Relaxed structures from a DFT study of Ru(EtCp)2 adsorbed on bare NiSi(010), in the setting Pnma, whose b is the shortest axis

They can include metastable forms and reference structures, such as a clean host or a free molecule. Learned potentials proposed many of the starting structures, and made any amorphous part.

A slab (C14H18Ni80RuSi80), relaxed in rev-vdW-DF2 with the first 64 atoms held:
193
Lattice="15.1925 0 0 -1.3054 15.1363 0 0 0 31.279" pbc="T T F"
Si 0.968 0.356 5.045
Si 8.564 0.356 5.045
Si 4.069 0.995 5.045
Si 11.666 0.995 5.045
Ni 6.34 1.21 5.045
Ni 13.935 1.21 5.045
Ni 0.987 2.635 5.045
Ni 8.583 2.635 5.045
Si 4.44 4.14 5.045
Si 12.036 4.14 5.045
Si -0.054 4.779 5.045
Si 7.541 4.779 5.045
Ni 2.215 4.993 5.045
Ni 9.812 4.993 5.045
Ni 4.459 6.42 5.045
Ni 12.055 6.42 5.045
Si 0.315 7.924 5.045
Si 7.912 7.924 5.045
Si 3.417 8.563 5.045
Si 11.013 8.563 5.045
Ni 5.687 8.777 5.045
Ni 13.284 8.777 5.045
Ni 0.334 10.204 5.045
Ni 7.93 10.204 5.045
Si 3.787 11.708 5.045
Si 11.383 11.708 5.045
Si -0.707 12.347 5.045
Si 6.888 12.347 5.045
Ni 1.562 12.562 5.045
Ni 9.159 12.562 5.045
Ni 3.806 13.988 5.045
Ni 11.402 13.988 5.045
Ni 2.485 1.148 6.734
Ni 10.081 1.148 6.734
Ni 4.728 2.574 6.734
Ni 12.325 2.574 6.734
Si 6.998 2.789 6.734
Si 14.594 2.789 6.734
Si 2.504 3.429 6.734
Si 10.1 3.429 6.734
Ni 5.957 4.932 6.734
Ni 13.553 4.932 6.734
Ni 0.604 6.359 6.734
Ni 8.2 6.359 6.734
Si 2.874 6.574 6.734
Si 10.47 6.574 6.734
Si 5.975 7.212 6.734
Si 13.572 7.212 6.734
Ni 1.832 8.717 6.734
Ni 9.428 8.717 6.734
Ni 4.076 10.143 6.734
Ni 11.672 10.143 6.734
Si 6.346 10.357 6.734
Si 13.942 10.357 6.734
Si 1.851 10.996 6.734
Si 9.447 10.996 6.734
Ni 5.304 12.5 6.734
Ni 12.9 12.5 6.734
Ni -0.048 13.926 6.734
Ni 7.547 13.926 6.734
Si 2.221 14.141 6.734
Si 9.818 14.141 6.734
Si 5.323 14.781 6.734
Si 12.919 14.781 6.734
Si 8.466 0.457 8.29
Si 11.78 0.9 8.288
Si 11.929 4.252 8.276
Si 0.062 4.691 8.278
Si 0.212 8.033 8.277
Si 3.539 8.47 8.277
Si 3.693 11.818 8.283
Si 7.001 12.263 8.288
Ni 6.292 1.281 8.436
Ni 1.067 2.594 8.449
Ni 8.533 2.719 8.425
Ni 2.308 4.954 8.419
Ni 9.761 5.071 8.439
Ni 4.54 6.378 8.435
Ni 12.002 6.512 8.421
Ni 5.783 8.736 8.423
Ni 13.233 8.852 8.43
Ni 8.008 10.166 8.437
Ni 0.285 10.289 8.423
Ni 9.247 12.52 8.425
Ni 1.518 12.636 8.444
Ni 11.478 13.944 8.436
Ni 3.758 14.076 8.423
Si 1.068 0.315 8.486
Si 4.013 1.088 8.504
Ni 14.033 1.156 8.458
Si 4.538 4.096 8.493
Si 7.491 4.869 8.491
Si 8.01 7.884 8.493
Si 10.96 8.656 8.492
Si 11.477 11.662 8.492
Si -0.756 12.433 8.486
Ni 12.302 2.596 9.745
Ni 13.562 4.933 9.739
Ni 0.59 6.381 9.745
Ni 1.855 8.7 9.741
Ni 4.073 10.156 9.746
Ni 10.097 1.135 9.766
Ni 5.324 12.492 9.768
Ni 7.533 13.943 9.773
Si 14.541 2.871 9.98
Si 10.154 3.394 9.996
Si 2.836 6.629 9.99
Si 13.628 7.186 9.995
Si 6.313 10.413 10
Si 1.92 10.951 9.988
Si 9.778 14.191 10.002
Si 5.374 14.75 10.004
Si 7.031 2.721 10.242
Si 2.446 3.459 10.234
Si 10.511 6.507 10.242
Si 5.905 7.243 10.242
Si 13.97 10.257 10.239
Si 9.378 11.025 10.243
Si 2.261 14.084 10.245
Ni 2.555 1.145 10.348
Ni 4.723 2.648 10.326
Ni 6.03 4.937 10.316
Ni 8.198 6.434 10.32
Ni 9.505 8.716 10.325
Ni 11.663 10.209 10.32
Ni 12.972 12.484 10.314
Ni -0.048 13.985 10.296
Si 12.854 14.782 10.261
Ni 13.677 1.514 11.588
Ni 8.898 2.402 11.631
Ni 1.939 5.296 11.612
Ni 12.388 6.171 11.633
Ni 5.416 9.081 11.63
Ni 0.671 9.935 11.618
Ni 8.898 12.856 11.639
Ni 4.121 13.753 11.641
Si 8.761 0.061 11.719
Si 0.701 0.679 11.743
Ni 6.634 1.037 11.698
Si 11.357 1.171 11.711
Ni 0.775 2.94 11.668
Si 12.231 3.83 11.711
Si 4.171 4.473 11.743
Si 7.887 4.539 11.741
Ni 10.11 4.819 11.69
Si -0.393 4.976 11.703
Ni 4.25 6.71 11.69
Si 0.521 7.598 11.719
Si 7.637 8.251 11.743
Ni 13.59 8.585 11.711
Si 3.091 8.748 11.707
Ni 7.73 10.486 11.698
Si 4.008 11.405 11.699
Si -0.331 12.066 11.681
Ni 1.877 12.376 11.678
Si 6.575 12.522 11.722
Ni 11.198 14.266 11.702
Si 4.413 0.758 11.772
Si 11.366 8.312 11.753
Si 11.11 12.025 11.754
H 1.825 2.893 13.505
H 0.773 14.662 13.535
H 13.597 13.328 13.848
C -0.18 15.116 13.837
C 13.831 14.327 14.213
H 3.041 1.959 14.366
C 2.02 2.367 14.479
C 1.045 1.246 14.598
H 1.292 11.996 14.569
H 2.927 11.339 14.779
C 14.278 0.031 14.975
C 14.944 1.278 15.209
C 2.06 11.745 15.319
H 11.978 14.903 15.327
H 2.717 4.183 15.43
H 2.929 13.725 15.482
C 1.961 3.403 15.594
H 0.978 3.898 15.628
H 14.532 2.114 15.769
H 1.659 10.941 15.955
C 2.459 12.97 16.137
Ru -0.329 14.794 16.052
H 2.146 2.937 16.574
H 3.239 12.684 16.868
C 1.334 13.611 16.896
H -0.243 12.009 17.003
H 3.468 0.519 17.339
C 0.084 13.012 17.267
C 1.346 14.943 17.441
C -0.667 13.963 18.032
C 1.426 0.022 18.148
H 13.538 13.804 18.459
H 1.138 0.927 18.675

A slab (C14H18Ni80RuSi80), relaxed in vdW-DF2 with the first 64 atoms held:
193
Lattice="15.6532 0 0 -1.345 15.5953 0 0 0 32.2276" pbc="T T F"
Si 0.997 0.367 5.198
Si 8.824 0.367 5.198
Si 4.193 1.025 5.198
Si 12.02 1.025 5.198
Ni 6.532 1.247 5.198
Ni 14.358 1.247 5.198
Ni 1.017 2.715 5.198
Ni 8.843 2.715 5.198
Si 4.574 4.266 5.198
Si 12.401 4.266 5.198
Si -0.056 4.923 5.198
Si 7.77 4.923 5.198
Ni 2.282 5.145 5.198
Ni 10.109 5.145 5.198
Ni 4.594 6.615 5.198
Ni 12.42 6.615 5.198
Si 0.324 8.164 5.198
Si 8.151 8.164 5.198
Si 3.52 8.823 5.198
Si 11.347 8.823 5.198
Ni 5.859 9.043 5.198
Ni 13.686 9.043 5.198
Ni 0.344 10.514 5.198
Ni 8.17 10.514 5.198
Si 3.902 12.063 5.198
Si 11.729 12.063 5.198
Si -0.729 12.722 5.198
Si 7.097 12.722 5.198
Ni 1.609 12.943 5.198
Ni 9.436 12.943 5.198
Ni 3.921 14.412 5.198
Ni 11.748 14.412 5.198
Ni 2.56 1.183 6.938
Ni 10.387 1.183 6.938
Ni 4.872 2.652 6.938
Ni 12.699 2.652 6.938
Si 7.211 2.873 6.938
Si 15.037 2.873 6.938
Si 2.58 3.533 6.938
Si 10.406 3.533 6.938
Ni 6.138 5.082 6.938
Ni 13.964 5.082 6.938
Ni 0.623 6.552 6.938
Ni 8.449 6.552 6.938
Si 2.961 6.773 6.938
Si 10.788 6.773 6.938
Si 6.157 7.431 6.938
Si 13.984 7.431 6.938
Ni 1.888 8.981 6.938
Ni 9.714 8.981 6.938
Ni 4.2 10.45 6.938
Ni 12.026 10.45 6.938
Si 6.538 10.672 6.938
Si 14.365 10.672 6.938
Si 1.908 11.33 6.938
Si 9.734 11.33 6.938
Ni 5.465 12.88 6.938
Ni 13.291 12.88 6.938
Ni -0.05 14.349 6.938
Ni 7.776 14.349 6.938
Si 2.288 14.57 6.938
Si 10.115 14.57 6.938
Si 5.484 15.229 6.938
Si 13.311 15.229 6.938
Si 8.831 0.408 8.643
Si 12.063 1.036 8.64
Si 4.589 4.306 8.648
Si 12.405 4.311 8.64
Si -0.014 4.939 8.643
Si 7.809 4.94 8.647
Si 0.333 8.21 8.639
Si 8.164 8.205 8.647
Si 3.564 8.831 8.641
Si 11.385 8.839 8.646
Si 3.913 12.106 8.643
Si 11.739 12.1 8.645
Si -0.688 12.741 8.647
Si 7.142 12.734 8.641
Si 1.017 0.406 8.653
Si 4.229 1.044 8.654
Ni 6.551 1.223 8.664
Ni 14.382 1.218 8.674
Ni 0.991 2.733 8.673
Ni 8.816 2.735 8.661
Ni 2.305 5.12 8.659
Ni 10.126 5.124 8.661
Ni 4.571 6.631 8.66
Ni 12.392 6.637 8.663
Ni 5.883 9.018 8.664
Ni 13.704 9.023 8.658
Ni 0.317 10.533 8.663
Ni 8.147 10.531 8.663
Ni 1.63 12.918 8.669
Ni 9.459 12.917 8.664
Ni 3.892 14.433 8.665
Ni 11.723 14.426 8.656
Ni 2.633 1.178 10.418
Ni 10.445 1.172 10.362
Ni 4.862 2.719 10.394
Ni 12.672 2.715 10.37
Si 7.172 2.891 10.392
Si 14.975 2.918 10.377
Si 2.609 3.5 10.391
Si 10.422 3.487 10.384
Ni 6.2 5.07 10.387
Ni 14.014 5.084 10.364
Ni 0.606 6.614 10.363
Ni 8.432 6.612 10.384
Si 2.916 6.785 10.384
Si 10.739 6.787 10.392
Si 6.173 7.384 10.393
Si 14.002 7.392 10.384
Ni 1.951 8.96 10.374
Ni 9.777 8.97 10.385
Ni 4.191 10.501 10.364
Ni 12.006 10.509 10.386
Si 6.495 10.684 10.387
Si 14.314 10.672 10.391
Si 1.937 11.268 10.379
Si 9.752 11.285 10.395
Ni 5.53 12.866 10.37
Ni 13.347 12.859 10.379
Ni -0.071 14.41 10.409
Ni 7.762 14.405 10.374
Si 2.243 14.579 10.398
Si 10.067 14.584 10.385
Si 5.511 15.18 10.384
Si 13.301 15.166 10.393
Ni 6.601 1.241 11.915
Ni 14.357 1.266 11.883
Ni 8.848 2.747 11.919
Ni 0.999 2.795 11.895
Ni 10.147 5.14 11.916
Ni 2.311 5.155 11.917
Ni 12.419 6.648 11.915
Ni 4.584 6.66 11.92
Ni 5.891 9.045 11.916
Ni 13.724 9.034 11.925
Ni 0.35 10.524 11.906
Ni 8.164 10.55 11.919
Ni 1.658 12.919 11.897
Ni 9.468 12.944 11.919
Ni 3.933 14.43 11.912
Ni 11.725 14.449 11.929
Si 0.878 0.521 11.98
Si 4.343 0.953 12.044
Si -0.614 12.626 12.028
Si 8.781 0.448 12.074
Si 12.085 0.961 12.078
Si 4.504 4.372 12.083
Si 12.334 4.354 12.065
Si 0.02 4.897 12.078
Si 7.872 4.858 12.075
Si 0.253 8.233 12.072
Si 8.078 8.258 12.068
Si 3.612 8.77 12.072
Si 11.446 8.757 12.072
Si 3.841 12.135 12.065
Si 11.655 12.155 12.081
Si 7.19 12.659 12.067
H 1.15 14.963 14.329
H 2.208 2.73 14.454
C 0.326 15.318 14.93
H -1.064 13.545 15.004
H 3.535 1.757 15.062
C 2.555 2.165 15.335
H 1.667 12.404 15.307
C -0.833 14.552 15.316
H 3.125 11.406 15.392
C 1.597 1.02 15.565
C 2.368 11.918 15.991
C 14.012 15.381 16.163
C 0.368 1.048 16.315
H 3.409 3.941 16.253
H 3.604 13.667 16.335
C 2.709 3.145 16.514
H 1.819 11.157 16.552
H 13.067 15.105 16.602
H 1.756 3.612 16.77
H 0.001 1.882 16.891
C 3.03 12.948 16.93
Ru 0.37 15.017 17.149
H 3.083 2.629 17.401
H 3.759 12.428 17.566
C 2.076 13.71 17.824
H 4.464 0.087 18.074
H 0.424 12.249 18.263
C 2.281 15.048 18.321
C 0.859 13.222 18.422
C 1.205 15.379 19.21
C 0.322 14.248 19.271
H 2.43 0.711 19.747
H -0.578 14.175 19.86

The free adsorbate (C14H18Ru), relaxed in rev-vdW-DF2:
33
C14H18Ru
Ru -0.728 -0.245 0.23
C -0.242 -1.995 1.444
C 0.964 -1.252 1.188
C 2.217 -1.754 0.534
C 1.987 -2.796 -0.56
C 0.787 0.05 1.771
C -0.512 0.111 2.374
C -1.148 -1.157 2.172
H -0.434 -3.021 1.14
H 2.765 -0.892 0.119
H 2.873 -2.185 1.313
H 1.504 -3.699 -0.161
H 2.939 -3.104 -1.015
H 1.338 -2.39 -1.349
H 1.529 0.846 1.762
H -0.936 0.963 2.899
H -2.142 -1.436 2.514
C -2.013 1.237 -0.733
C -0.685 1.345 -1.275
C 0.193 2.562 -1.293
C 0.033 3.477 -0.079
C -0.381 0.085 -1.898
C -1.506 -0.789 -1.737
C -2.517 -0.074 -1.015
H -2.548 2.019 -0.2
H 1.243 2.236 -1.378
H -0.023 3.138 -2.212
H 0.244 2.927 0.849
H -0.989 3.875 -0.007
H 0.718 4.334 -0.141
H 0.546 -0.151 -2.415
H -1.583 -1.81 -2.104
H -3.495 -0.457 -0.736

The free adsorbate (C14H18Ru), relaxed in vdW-DF2:
33
C14H18Ru
Ru -0.745 -0.25 0.236
C -0.227 -2.038 1.506
C 0.98 -1.293 1.248
C 2.249 -1.799 0.6
C 2.035 -2.798 -0.555
C 0.806 0.008 1.841
C -0.493 0.066 2.45
C -1.132 -1.202 2.242
H -0.417 -3.056 1.206
H 2.822 -0.94 0.236
H 2.87 -2.278 1.369
H 1.495 -3.687 -0.219
H 2.994 -3.126 -0.96
H 1.456 -2.34 -1.36
H 1.545 0.795 1.844
H -0.91 0.908 2.981
H -2.115 -1.481 2.587
C -2.058 1.27 -0.784
C -0.727 1.377 -1.326
C 0.155 2.604 -1.358
C 0.057 3.506 -0.11
C -0.428 0.116 -1.958
C -1.557 -0.756 -1.801
C -2.567 -0.041 -1.074
H -2.59 2.046 -0.256
H 1.193 2.285 -1.495
H -0.103 3.2 -2.244
H 0.347 2.956 0.788
H -0.96 3.875 0.037
H 0.713 4.373 -0.212
H 0.487 -0.116 -2.482
H -1.638 -1.765 -2.174
H -3.54 -0.418 -0.802
